Relaxed surfaces of TmCoGa5 (P4/mmm)

Miller indices refer to the conventional cell with roughly a = 4.2 Å, c = 6.7 Å. A slab's termination, or an adsorbate's site, needn't be the most stable one. Unless it was free, the lattice is the bulk crystal's, which may come from another functional.

A (001) slab (2 Co, 10 Ga and 2 Tm atoms), relaxed in r2SCAN with the first 5 atoms held:
14
Lattice="4.1567 0 0 0 4.1567 0 0 0 26.6242" pbc="T T F"
Tm 0 0 12.275
Ga 2.078 2.078 12.275
Ga 2.078 0 14.349
Ga 0 2.078 14.349
Co 0 0 15.624
Ga 2.078 0 7.62
Ga 0 2.078 7.62
Co 0 0 8.867
Ga 2.078 0 10.186
Ga 0 2.078 10.186
Ga 2.078 0 16.902
Ga 0 2.078 16.902
Ga 2.078 2.078 18.82
Tm 0 0 18.916

A (112) slab (5 Co, 25 Ga and 5 Tm atoms), relaxed in r2SCAN:
35
Lattice="5.8784 0 0 0 8.9128 0 0 0 24.6646" pbc="T T F"
Ga 1.395 2.379 7.533
Ga 4.483 2.379 7.533
Ga 2.939 5.208 7.743
Tm 0 5.07 7.931
Ga 1.484 7.644 7.955
Ga 4.395 7.644 7.955
Co 2.939 0.683 8.095
Ga 1.425 0.523 9.857
Ga 4.453 0.523 9.857
Ga 0 3.134 10.118
Tm 2.939 3.081 10.109
Co 0 7.512 10.158
Ga 1.544 5.659 10.3
Ga 4.334 5.659 10.3
Ga 1.447 7.506 12.087
Ga 4.431 7.506 12.087
Tm 0 1.159 12.332
Ga 2.939 1.159 12.332
Co 2.939 5.615 12.332
Ga 1.447 3.724 12.577
Ga 4.431 3.724 12.577
Ga 1.544 5.571 14.364
Ga 4.334 5.571 14.364
Co 0 3.718 14.507
Ga 0 8.097 14.547
Tm 2.939 8.149 14.556
Ga 1.425 1.795 14.807
Ga 4.453 1.795 14.807
Co 2.939 1.634 16.569
Ga 1.484 3.586 16.709
Ga 4.395 3.586 16.709
Tm 0 6.16 16.733
Ga 2.939 6.022 16.922
Ga 1.395 8.851 17.132
Ga 4.483 8.851 17.132

A (113) slab (12 Co, 60 Ga and 12 Tm atoms), relaxed in r2SCAN:
84
Lattice="5.8784 0 0 0 22.1479 0 0 0 25.9688" pbc="T T F"
Ga 2.939 0.369 7.685
Tm 0 0.174 7.766
Ga 1.506 2.603 8.298
Ga 4.372 2.603 8.298
Ga 1.394 13.676 8.487
Ga 4.485 13.676 8.487
Ga 1.506 17.341 8.461
Ga 4.372 17.341 8.461
Ga 1.431 6.256 8.563
Ga 4.447 6.256 8.563
Co 2.939 4.49 8.806
Co 0 15.553 8.758
Ga 0 19.783 9.246
Ga 2.939 8.901 9.305
Tm 2.939 19.86 9.321
Tm 0 8.711 9.456
Ga 1.437 11.175 9.909
Ga 4.442 11.175 9.909
Ga 1.54 0.145 10.156
Ga 4.339 0.145 10.156
Co 2.939 13.106 10.203
Co 0 2.014 10.366
Ga 1.427 3.965 10.484
Ga 4.451 3.965 10.484
Ga 1.515 15.131 10.526
Ga 4.363 15.131 10.526
Tm 0 17.509 11.202
Ga 2.939 17.561 11.205
Tm 2.939 6.417 11.298
Ga 0 6.45 11.273
Ga 1.522 8.885 11.923
Ga 4.356 8.885 11.923
Ga 1.434 19.963 11.89
Ga 4.444 19.963 11.89
Co 0 10.755 12.095
Ga 1.494 12.628 12.098
Ga 4.384 12.628 12.098
Co 2.939 21.843 12.149
Ga 1.442 1.603 12.248
Ga 4.436 1.603 12.248
Ga 0 15.123 12.942
Tm 0 4.066 12.993
Ga 2.939 4.057 13.026
Tm 2.939 15.114 12.976
Ga 1.497 17.577 13.721
Ga 4.381 17.577 13.721
Co 0 19.485 13.82
Ga 1.445 6.552 13.871
Ga 4.433 6.552 13.871
Co 2.939 8.425 13.874
Ga 1.417 10.295 14.046
Ga 4.461 10.295 14.046
Ga 1.505 21.365 14.078
Ga 4.373 21.365 14.078
Ga 2.939 12.73 14.696
Tm 0 12.763 14.671
Ga 0 1.619 14.763
Tm 2.939 1.671 14.766
Ga 1.424 4.049 15.442
Ga 4.454 4.049 15.442
Ga 1.512 15.215 15.484
Ga 4.367 15.215 15.484
Co 2.939 17.166 15.602
Co 0 6.074 15.766
Ga 1.4 19.035 15.813
Ga 4.479 19.035 15.813
Ga 1.503 8.005 16.06
Ga 4.376 8.005 16.06
Tm 2.939 10.469 16.513
Tm 0 21.468 16.648
Ga 0 10.279 16.663
Ga 2.939 21.545 16.723
Co 2.939 3.627 17.211
Co 0 14.689 17.163
Ga 1.508 12.924 17.406
Ga 4.37 12.924 17.406
Ga 1.433 1.839 17.508
Ga 4.445 1.839 17.508
Ga 1.545 5.504 17.482
Ga 4.333 5.504 17.482
Ga 1.433 16.577 17.671
Ga 4.445 16.577 17.671
Tm 2.939 19.006 18.203
Ga 0 18.811 18.283

A (100) slab (4 Co, 20 Ga and 4 Tm atoms), relaxed in r2SCAN with the first 14 atoms held:
28
Lattice="4.1567 0 0 0 6.6994 0 0 0 29.8483" pbc="T T F"
Tm 0 0 11.807
Ga 2.078 2.075 11.807
Co 0 3.35 11.807
Ga 2.078 4.625 11.807
Ga 2.078 0 13.885
Ga 0 2.075 13.885
Ga 0 4.625 13.885
Tm 0 0 15.963
Ga 2.078 2.075 15.963
Co 0 3.35 15.963
Ga 2.078 4.625 15.963
Ga 2.078 0 18.042
Ga 0 2.075 18.042
Ga 0 4.625 18.042
Ga 2.078 2.088 7.501
Ga 2.078 4.611 7.501
Tm 0 0 7.632
Co 0 3.35 7.772
Ga 2.078 0 9.677
Ga 0 2.067 9.724
Ga 0 4.633 9.724
Tm 0 0 20.079
Co 0 3.35 20.102
Ga 2.078 2.067 20.185
Ga 2.078 4.632 20.185
Ga 2.078 0 22.32
Ga 0 2.047 22.264
Ga 0 4.653 22.264

A (102) slab (8 Co, 40 Ga and 8 Tm atoms), relaxed in r2SCAN:
56
Lattice="8.3133 0 0 0 10.6768 0 0 0 25.7328" pbc="T T F"
Ga 2.078 9.23 7.795
Ga 2.078 1.202 8.265
Ga 6.235 1.269 8.284
Ga 4.166 4.502 8.554
Ga 8.304 4.502 8.554
Tm 0.092 7.444 8.939
Tm 4.065 7.444 8.939
Ga 4.165 10.388 9.017
Ga 8.305 10.388 9.017
Co 4.173 2.189 9.086
Co 8.297 2.189 9.086
Ga 2.078 3.089 9.922
Ga 6.235 3.125 9.977
Ga 6.235 5.896 10.204
Ga 2.078 5.817 10.267
Ga 6.235 8.827 10.322
Ga 2.078 8.796 10.506
Ga 0.014 1.246 11.209
Ga 4.142 1.246 11.209
Co 4.168 9.511 11.536
Co 8.302 9.511 11.536
Tm 0.006 4.22 11.662
Tm 4.151 4.22 11.662
Ga 4.169 7.128 11.858
Ga 8.301 7.128 11.858
Ga 6.235 10.229 12.515
Ga 2.078 10.274 12.54
Ga 2.078 2.579 12.878
Ga 6.235 2.592 12.855
Ga 2.078 5.618 13.217
Ga 6.235 5.574 13.193
Ga 0.012 8.719 13.875
Ga 4.144 8.719 13.875
Tm 4.162 0.951 14.07
Tm 8.308 0.951 14.07
Co 0.012 6.336 14.197
Co 4.145 6.336 14.197
Ga 4.171 3.925 14.524
Ga 8.299 3.925 14.524
Ga 6.235 7.052 15.227
Ga 2.078 7.021 15.411
Ga 2.078 9.951 15.528
Ga 6.235 10.031 15.466
Ga 2.078 2.046 15.756
Ga 6.235 2.082 15.81
Co 0.016 2.982 16.647
Co 4.141 2.982 16.647
Ga 0.009 5.459 16.715
Ga 4.148 5.459 16.715
Tm 4.248 8.404 16.794
Tm 8.222 8.404 16.794
Ga 0.009 0.669 17.178
Ga 4.148 0.669 17.178
Ga 2.078 3.902 17.449
Ga 6.235 3.969 17.467
Ga 6.235 6.617 17.938

A (101) slab (8 Co, 40 Ga and 8 Tm atoms), relaxed in r2SCAN:
56
Lattice="4.1567 0 0 0 15.7683 0 0 0 29.4282" pbc="T T F"
Tm 0 0.073 7.756
Ga 0 12.849 8.224
Ga 0 4.974 8.356
Ga 2.078 1.909 8.487
Ga 2.078 9.562 8.909
Ga 2.078 6.79 9.223
Co 0 2.849 9.426
Ga 2.078 14.653 9.352
Co 0 10.763 9.464
Ga 2.078 11.91 9.955
Ga 2.078 3.914 10.075
Ga 0 8.464 10.291
Ga 0 0.667 10.502
Tm 0 13.584 11.235
Tm 0 5.685 11.268
Ga 0 2.824 11.847
Ga 0 10.662 11.81
Ga 2.078 7.475 12.199
Ga 2.078 15.353 12.243
Co 0 0.648 12.941
Co 0 8.513 12.91
Ga 2.078 12.458 12.925
Ga 2.078 4.591 12.964
Ga 2.078 1.729 13.638
Ga 2.078 9.605 13.599
Ga 0 6.352 14.078
Ga 0 14.238 14.057
Tm 0 3.507 14.728
Tm 0 11.38 14.7
Ga 0 0.649 15.371
Ga 0 8.535 15.351
Ga 2.078 5.282 15.829
Ga 2.078 13.157 15.79
Ga 2.078 2.428 16.503
Co 0 6.374 16.518
Ga 2.078 10.296 16.464
Co 0 14.239 16.487
Ga 2.078 7.412 17.229
Ga 2.078 15.302 17.185
Ga 0 4.225 17.619
Ga 0 12.062 17.581
Tm 0 1.303 18.193
Tm 0 9.201 18.16
Ga 0 14.22 18.926
Ga 0 6.422 19.137
Ga 2.078 10.972 19.353
Ga 2.078 2.977 19.473
Co 0 4.124 19.965
Co 0 12.038 20.003
Ga 2.078 0.234 20.076
Ga 2.078 8.097 20.205
Ga 2.078 5.324 20.519
Ga 2.078 12.978 20.942
Ga 0 9.912 21.072
Ga 0 2.038 21.204
Tm 0 14.814 21.672
